Relaxed structures: R-3m Tl2O(0001) on R-3m RbHoS2(0001)

8 cells of Tl2O(0001) on 6 of RbHoS2(0001), with [1-210] along [1-100]; the film is strained by −0.8% and −0.8% in the plane and +1.0% along its normal. The learned potential PET-MAD placed the film on the substrate, for up to three pairs of terminations. DFT then relaxed up to 6 Å on each side of the interface, with the rest of the substrate held and the rest of the film rigid, and the same atoms of each slab alone.

The interface (18 Ho, 32 O, 18 Rb, 36 S and 64 Tl atoms), relaxed in r2SCAN+rVV10:
168
Lattice="-6.0337 -3.4836 0 6.0337 -10.4507 0 0 0 61.44" pbc="T T F"
Rb 1.987 -10.465 6.713
Rb -0.024 -6.981 6.713
Rb -2.035 -3.498 6.713
S 0.001 -11.609 8.792
S 4.013 -11.615 8.769
S -2.011 -8.125 8.792
S 2.002 -8.131 8.769
S -4.022 -4.642 8.792
S -0.009 -4.648 8.769
Ho 4.033 -9.284 10.238
Ho 2.021 -5.801 10.238
Ho 0.01 -2.317 10.238
Ho 1.989 -12.784 10.276
Ho -0.022 -9.3 10.276
Ho -2.034 -5.817 10.276
S 6.018 -10.457 11.751
S 2.022 -10.442 11.752
S 0.01 -6.958 11.752
S 4.006 -6.974 11.751
S -2.001 -3.474 11.752
S 1.995 -3.49 11.751
Rb 0 -11.612 14.065
Rb -2.011 -8.128 14.065
Rb 2.011 -8.128 14.065
Rb -4.022 -4.645 14.065
Rb 0 -4.645 14.065
Rb -2.011 -1.161 14.065
S 0 -9.29 16.402
S 4.022 -9.29 16.402
S -2.011 -5.806 16.402
S 2.011 -5.806 16.402
S -4.022 -2.322 16.402
S 0 -2.322 16.402
Ho 2.011 -10.451 17.867
Ho 0 -6.967 17.867
Ho 4.022 -6.967 17.867
Ho -2.011 -3.484 17.867
Ho 2.011 -3.484 17.867
Ho 0 0 17.867
S 0 -11.612 19.331
S -2.011 -8.128 19.331
S 2.011 -8.128 19.331
S -4.022 -4.645 19.331
S 0 -4.645 19.331
S -2.011 -1.161 19.331
Rb 0 -9.29 21.669
Rb 4.022 -9.29 21.669
Rb -2.011 -5.806 21.669
Rb 2.011 -5.806 21.669
Rb -4.022 -2.322 21.669
Rb 0 -2.322 21.669
S 2.002 -10.457 23.997
S -1.997 -10.445 23.998
S -4.011 -6.958 23.997
S -0.009 -6.973 23.995
S -6.022 -3.476 24
S -2.022 -3.487 23.995
Ho -0.013 -11.623 25.496
Ho -2.027 -8.138 25.488
Ho 2.031 -8.119 25.458
Ho -4.04 -4.651 25.493
Ho 0.017 -4.632 25.456
Ho -1.994 -1.151 25.463
S 0.01 -9.288 26.926
S 4.021 -9.289 26.916
S -2.007 -5.797 26.921
S 2.01 -5.805 26.911
S -4.012 -2.317 26.936
S -0.001 -2.324 26.915
Rb 2.039 -10.437 29.019
Rb -0.007 -6.961 28.973
Rb -1.986 -3.477 29.018
Tl -2.729 -8.692 32.441
Tl -5.746 -3.473 32.405
Tl 0.28 -10.429 32.489
Tl 3.298 -8.692 32.465
Tl -2.72 -5.228 32.475
Tl 0.29 -3.483 32.453
Tl -2.733 -1.731 32.49
Tl 0.296 -6.958 32.574
O 4.304 -10.459 33.948
O -4.724 -5.241 33.931
O 1.307 -12.182 33.96
O -1.711 -10.463 33.958
O 1.291 -8.702 34.023
O -1.714 -6.952 34.004
O 1.296 -5.221 33.995
O -1.732 -3.464 33.971
Tl -0.706 -12.209 35.492
Tl 2.313 -10.458 35.52
Tl -0.724 -8.72 35.54
Tl -3.731 -6.963 35.514
Tl 2.326 -6.963 35.535
Tl -0.717 -5.205 35.539
Tl -3.739 -3.49 35.496
Tl -0.7 -1.737 35.49
Tl 1.303 -12.198 38.892
Tl -1.714 -10.457 38.892
Tl 4.319 -10.457 38.892
Tl 1.303 -8.715 38.892
Tl -1.714 -6.973 38.892
Tl -4.731 -5.231 38.892
Tl 1.303 -5.231 38.892
Tl -1.714 -3.49 38.892
O -0.705 -12.197 40.415
O 2.312 -10.455 40.415
O -0.705 -8.713 40.415
O -3.722 -6.971 40.415
O 2.312 -6.971 40.415
O -0.705 -5.23 40.415
O -3.722 -3.488 40.415
O -0.705 -1.746 40.415
Tl 0.297 -10.454 41.941
Tl -2.719 -8.713 41.941
Tl 3.314 -8.713 41.941
Tl 0.297 -6.971 41.941
Tl -2.719 -5.229 41.941
Tl -5.736 -3.487 41.941
Tl 0.297 -3.487 41.941
Tl -2.719 -1.745 41.941
Tl 1.291 -12.193 45.332
Tl -1.726 -10.452 45.332
Tl 4.308 -10.452 45.332
Tl 1.291 -8.71 45.332
Tl -1.726 -6.968 45.332
Tl -4.743 -5.226 45.332
Tl 1.291 -5.226 45.332
Tl -1.726 -3.485 45.332
O -0.717 -12.193 46.849
O 2.3 -10.451 46.849
O -0.717 -8.709 46.849
O -3.734 -6.967 46.849
O 2.3 -6.967 46.849
O -0.717 -5.226 46.849
O -3.733 -3.484 46.849
O -0.717 -1.742 46.849
Tl 0.286 -10.449 48.377
Tl -2.731 -8.707 48.377
Tl 3.303 -8.707 48.377
Tl 0.286 -6.966 48.377
Tl -2.731 -5.224 48.377
Tl -5.747 -3.482 48.377
Tl 0.286 -3.482 48.377
Tl -2.731 -1.74 48.377
Tl -0.721 -12.191 51.727
Tl 2.296 -10.449 51.727
Tl -0.721 -8.707 51.727
Tl -3.738 -6.966 51.727
Tl 2.296 -6.966 51.727
Tl -0.721 -5.224 51.727
Tl -3.738 -3.482 51.727
Tl -0.721 -1.74 51.727
O 0.282 -10.45 53.252
O -2.734 -8.708 53.252
O 3.299 -8.708 53.252
O 0.282 -6.966 53.252
O -2.734 -5.225 53.252
O -5.751 -3.483 53.252
O 0.282 -3.483 53.252
O -2.734 -1.741 53.252
Tl 1.291 -12.19 54.769
Tl -1.726 -10.448 54.769
Tl 4.308 -10.448 54.769
Tl 1.291 -8.706 54.769
Tl -1.726 -6.964 54.769
Tl -4.743 -5.223 54.769
Tl 1.291 -5.223 54.769
Tl -1.726 -3.481 54.769

The strained slab of R-3m Tl2O(0001) alone (32 O and 64 Tl atoms), relaxed in r2SCAN+rVV10:
96
Lattice="-6.0337 -3.4836 0 6.0337 -10.4507 0 0 0 35.84" pbc="T T F"
Tl 0.305 -10.444 6.786
Tl -2.712 -8.703 6.786
Tl 3.321 -8.702 6.785
Tl 0.305 -6.961 6.786
Tl -2.712 -5.219 6.786
Tl -5.729 -3.477 6.787
Tl 0.304 -3.477 6.784
Tl -2.712 -1.735 6.786
O 1.305 -12.186 8.303
O -1.712 -10.445 8.303
O 4.322 -10.444 8.303
O 1.307 -8.704 8.303
O -1.712 -6.962 8.303
O -4.729 -5.221 8.302
O 1.306 -5.218 8.303
O -1.71 -3.478 8.303
Tl -0.7 -12.185 9.828
Tl 2.317 -10.444 9.829
Tl -0.7 -8.702 9.828
Tl -3.717 -6.959 9.829
Tl 2.317 -6.96 9.828
Tl -0.7 -5.218 9.829
Tl -3.717 -3.476 9.828
Tl -0.7 -1.734 9.829
Tl 1.311 -12.188 13.178
Tl -1.706 -10.446 13.178
Tl 4.327 -10.446 13.178
Tl 1.311 -8.704 13.178
Tl -1.706 -6.963 13.178
Tl -4.723 -5.221 13.178
Tl 1.311 -5.221 13.178
Tl -1.706 -3.479 13.178
O -0.697 -12.186 14.701
O 2.32 -10.444 14.701
O -0.697 -8.703 14.701
O -3.714 -6.961 14.701
O 2.32 -6.961 14.701
O -0.697 -5.219 14.701
O -3.714 -3.477 14.701
O -0.697 -1.736 14.701
Tl 0.306 -10.444 16.227
Tl -2.711 -8.702 16.227
Tl 3.322 -8.702 16.227
Tl 0.305 -6.96 16.227
Tl -2.711 -5.218 16.227
Tl -5.728 -3.476 16.227
Tl 0.305 -3.477 16.227
Tl -2.711 -1.735 16.227
Tl 1.299 -12.183 19.618
Tl -1.718 -10.441 19.618
Tl 4.316 -10.441 19.618
Tl 1.299 -8.699 19.618
Tl -1.718 -6.957 19.618
Tl -4.735 -5.215 19.618
Tl 1.299 -5.215 19.618
Tl -1.718 -3.474 19.618
O -0.709 -12.182 21.135
O 2.308 -10.44 21.135
O -0.709 -8.698 21.135
O -3.726 -6.957 21.135
O 2.308 -6.957 21.135
O -0.709 -5.215 21.135
O -3.725 -3.473 21.135
O -0.709 -1.731 21.135
Tl 0.294 -10.438 22.663
Tl -2.723 -8.697 22.663
Tl 3.311 -8.697 22.663
Tl 0.294 -6.955 22.663
Tl -2.723 -5.213 22.663
Tl -5.739 -3.471 22.663
Tl 0.294 -3.471 22.663
Tl -2.723 -1.73 22.663
Tl -0.713 -12.18 26.014
Tl 2.304 -10.438 26.014
Tl -0.713 -8.697 26.014
Tl -3.73 -6.955 26.014
Tl 2.304 -6.955 26.014
Tl -0.713 -5.213 26.014
Tl -3.73 -3.471 26.014
Tl -0.713 -1.73 26.014
O 0.29 -10.439 27.538
O -2.726 -8.697 27.538
O 3.307 -8.697 27.538
O 0.29 -6.956 27.538
O -2.726 -5.214 27.538
O -5.743 -3.472 27.538
O 0.29 -3.472 27.538
O -2.726 -1.73 27.538
Tl 1.299 -12.179 29.056
Tl -1.718 -10.437 29.056
Tl 4.316 -10.437 29.056
Tl 1.299 -8.695 29.056
Tl -1.718 -6.954 29.056
Tl -4.735 -5.212 29.056
Tl 1.299 -5.212 29.056
Tl -1.718 -3.47 29.056

The interface (18 Ho, 32 O, 18 Rb, 36 S and 64 Tl atoms), relaxed in r2SCAN+rVV10:
168
Lattice="-6.0337 -3.4836 0 6.0337 -10.4507 0 0 0 61.44" pbc="T T F"
Rb 1.987 -10.465 6.64
Rb -0.024 -6.981 6.64
Rb -2.035 -3.498 6.64
S 0.001 -11.609 8.719
S 4.013 -11.615 8.695
S -2.011 -8.125 8.719
S 2.002 -8.131 8.695
S -4.022 -4.642 8.719
S -0.009 -4.648 8.695
Ho 1.989 -12.784 10.203
Ho -0.022 -9.3 10.203
Ho 4.033 -9.284 10.165
Ho -2.034 -5.817 10.203
Ho 2.021 -5.801 10.165
Ho 0.01 -2.317 10.165
S 6.018 -10.457 11.677
S 2.022 -10.442 11.678
S 0.01 -6.958 11.678
S 4.006 -6.974 11.677
S -2.001 -3.474 11.678
S 1.995 -3.49 11.677
Rb 0 -11.612 13.991
Rb -2.011 -8.128 13.991
Rb 2.011 -8.128 13.991
Rb -4.022 -4.645 13.991
Rb 0 -4.645 13.991
Rb -2.011 -1.161 13.991
S 0 -9.29 16.329
S 4.022 -9.29 16.329
S -2.011 -5.806 16.329
S 2.011 -5.806 16.329
S -4.022 -2.322 16.329
S 0 -2.322 16.329
Ho 2.011 -10.451 17.794
Ho 0 -6.967 17.794
Ho 4.022 -6.967 17.794
Ho -2.011 -3.484 17.794
Ho 2.011 -3.484 17.794
Ho 0 0 17.794
S 0 -11.612 19.258
S -2.011 -8.128 19.258
S 2.011 -8.128 19.258
S -4.022 -4.645 19.258
S 0 -4.645 19.258
S -2.011 -1.161 19.258
Rb 0 -9.29 21.596
Rb 4.022 -9.29 21.596
Rb -2.011 -5.806 21.596
Rb 2.011 -5.806 21.596
Rb -4.022 -2.322 21.596
Rb 0 -2.322 21.596
S 0.008 -13.923 23.924
S 1.997 -10.455 23.925
S -2.003 -10.446 23.927
S -4.011 -6.961 23.921
S -0.011 -6.976 23.922
S -2.023 -3.486 23.92
Ho -0.021 -11.62 25.423
Ho 4.037 -11.598 25.385
Ho -2.03 -8.14 25.417
Ho 2.025 -8.119 25.391
Ho -4.041 -4.652 25.411
Ho 0.017 -4.636 25.378
S 4.017 -9.291 26.847
S -2.007 -5.805 26.843
S 2.004 -5.805 26.843
S 0 -2.322 26.833
S 2.015 -12.767 26.854
S 0.003 -9.283 26.861
Rb 2.016 -10.439 28.946
Rb 0.001 -6.948 28.937
Rb -1.994 -3.487 28.894
Tl -2.12 -10.252 32.317
Tl 0.9 -12.004 32.393
Tl 3.921 -10.259 32.395
Tl 0.902 -8.52 32.407
Tl -2.121 -6.755 32.377
Tl -5.141 -5.02 32.355
Tl 0.887 -5.019 32.379
Tl -2.125 -3.276 32.493
O -1.104 -12.012 33.859
O 1.895 -10.238 33.903
O -1.101 -8.506 33.862
O -4.119 -6.79 33.857
O 1.892 -6.777 33.863
O -1.118 -5.023 33.932
O -4.127 -3.28 33.925
O -1.12 -1.544 33.926
Tl -0.105 -13.741 35.436
Tl -0.118 -10.263 35.414
Tl -3.112 -8.531 35.395
Tl 2.923 -8.507 35.414
Tl -0.1 -6.784 35.425
Tl -3.132 -5.054 35.444
Tl -0.082 -3.293 35.445
Tl 2.903 -11.985 35.465
Tl 0.888 -11.977 38.87
Tl -2.129 -10.236 38.87
Tl 3.905 -10.236 38.87
Tl 0.888 -8.494 38.87
Tl -2.129 -6.752 38.87
Tl -5.146 -5.01 38.87
Tl 0.888 -5.01 38.87
Tl -2.129 -3.269 38.87
O -1.12 -11.977 40.388
O 1.897 -10.235 40.388
O -1.12 -8.493 40.388
O -4.137 -6.751 40.388
O 1.897 -6.751 40.388
O -1.12 -5.01 40.388
O -4.137 -3.268 40.388
O -1.12 -1.526 40.388
Tl -0.117 -13.717 41.916
Tl 2.9 -11.975 41.916
Tl -0.117 -10.233 41.916
Tl -3.134 -8.492 41.916
Tl 2.9 -8.492 41.916
Tl -0.117 -6.75 41.916
Tl -3.134 -5.008 41.916
Tl -0.117 -3.266 41.916
Tl -1.112 -11.983 45.292
Tl 1.905 -10.241 45.292
Tl -1.112 -8.499 45.292
Tl -4.129 -6.757 45.292
Tl 1.905 -6.757 45.292
Tl -1.112 -5.016 45.292
Tl -4.129 -3.274 45.292
Tl -1.112 -1.532 45.292
O -0.103 -13.723 46.816
O 2.914 -11.981 46.816
O -0.103 -10.239 46.816
O -3.12 -8.497 46.816
O 2.914 -8.497 46.816
O -0.103 -6.756 46.816
O -3.12 -5.014 46.816
O -0.103 -3.272 46.816
Tl 0.9 -11.98 48.341
Tl -2.117 -10.238 48.341
Tl 3.917 -10.238 48.341
Tl 0.9 -8.497 48.341
Tl -2.117 -6.755 48.341
Tl -5.134 -5.013 48.341
Tl 0.9 -5.013 48.341
Tl -2.117 -3.271 48.341
Tl -1.111 -11.97 51.785
Tl 1.905 -10.228 51.785
Tl -1.111 -8.486 51.785
Tl -4.128 -6.744 51.785
Tl 1.905 -6.744 51.785
Tl -1.112 -5.002 51.785
Tl -4.128 -3.261 51.785
Tl -1.111 -1.519 51.785
O -0.108 -13.713 53.314
O 2.909 -11.971 53.314
O -0.108 -10.229 53.314
O -3.125 -8.487 53.314
O 2.909 -8.487 53.314
O -0.108 -6.746 53.314
O -3.125 -5.004 53.314
O -0.108 -3.262 53.314
Tl 0.9 -11.969 54.831
Tl -2.117 -10.227 54.831
Tl 3.917 -10.227 54.831
Tl 0.9 -8.485 54.831
Tl -2.117 -6.743 54.831
Tl -5.134 -5.002 54.831
Tl 0.9 -5.002 54.831
Tl -2.117 -3.26 54.831

The strained slab of R-3m Tl2O(0001) alone (32 O and 64 Tl atoms), relaxed in r2SCAN+rVV10:
96
Lattice="-6.0337 -3.4836 0 6.0337 -10.4507 0 0 0 35.84" pbc="T T F"
Tl 0.887 -11.984 6.689
Tl -2.13 -10.242 6.688
Tl 3.904 -10.242 6.688
Tl 0.887 -8.5 6.688
Tl -2.13 -6.758 6.689
Tl -5.147 -5.016 6.688
Tl 0.886 -5.017 6.689
Tl -2.13 -3.275 6.689
O 1.895 -10.247 8.213
O -1.122 -8.506 8.212
O 4.911 -8.506 8.213
O 1.895 -6.765 8.213
O -1.123 -5.022 8.213
O -4.139 -3.281 8.213
O 1.894 -3.28 8.213
O -1.122 -1.539 8.213
Tl -0.113 -13.736 9.727
Tl 2.904 -11.994 9.727
Tl -0.113 -10.252 9.727
Tl -3.13 -8.511 9.727
Tl 2.904 -8.511 9.728
Tl -0.113 -6.769 9.727
Tl -3.13 -5.027 9.728
Tl -0.113 -3.285 9.728
Tl 0.884 -11.981 13.186
Tl -2.132 -10.239 13.186
Tl 3.901 -10.239 13.186
Tl 0.884 -8.497 13.186
Tl -2.133 -6.755 13.186
Tl -5.149 -5.013 13.186
Tl 0.884 -5.013 13.186
Tl -2.132 -3.272 13.186
O -1.123 -11.98 14.703
O 1.893 -10.238 14.703
O -1.123 -8.496 14.703
O -4.14 -6.755 14.703
O 1.893 -6.755 14.703
O -1.123 -5.013 14.703
O -4.14 -3.271 14.703
O -1.123 -1.529 14.703
Tl -0.121 -13.72 16.232
Tl 2.896 -11.978 16.232
Tl -0.121 -10.236 16.232
Tl -3.137 -8.495 16.232
Tl 2.896 -8.495 16.232
Tl -0.12 -6.753 16.232
Tl -3.137 -5.011 16.232
Tl -0.121 -3.269 16.232
Tl -1.115 -11.986 19.608
Tl 1.902 -10.244 19.608
Tl -1.115 -8.502 19.608
Tl -4.132 -6.76 19.608
Tl 1.901 -6.76 19.608
Tl -1.115 -5.019 19.608
Tl -4.132 -3.277 19.608
Tl -1.115 -1.535 19.608
O -0.106 -13.726 21.131
O 2.911 -11.984 21.131
O -0.106 -10.242 21.131
O -3.123 -8.501 21.131
O 2.911 -8.501 21.131
O -0.106 -6.759 21.131
O -3.123 -5.017 21.131
O -0.106 -3.275 21.131
Tl 0.896 -11.983 22.657
Tl -2.12 -10.242 22.657
Tl 3.913 -10.242 22.657
Tl 0.896 -8.5 22.657
Tl -2.12 -6.758 22.657
Tl -5.137 -5.016 22.657
Tl 0.896 -5.016 22.657
Tl -2.12 -3.274 22.657
Tl -1.115 -11.973 26.101
Tl 1.902 -10.231 26.101
Tl -1.115 -8.489 26.101
Tl -4.132 -6.747 26.101
Tl 1.902 -6.747 26.101
Tl -1.115 -5.005 26.101
Tl -4.132 -3.264 26.101
Tl -1.115 -1.522 26.101
O -0.111 -13.716 27.629
O 2.906 -11.974 27.629
O -0.111 -10.232 27.629
O -3.128 -8.49 27.629
O 2.906 -8.49 27.629
O -0.111 -6.749 27.629
O -3.128 -5.007 27.629
O -0.111 -3.265 27.629
Tl 0.897 -11.972 29.146
Tl -2.12 -10.23 29.146
Tl 3.914 -10.23 29.146
Tl 0.897 -8.488 29.146
Tl -2.12 -6.746 29.146
Tl -5.137 -5.005 29.146
Tl 0.897 -5.005 29.146
Tl -2.12 -3.263 29.146
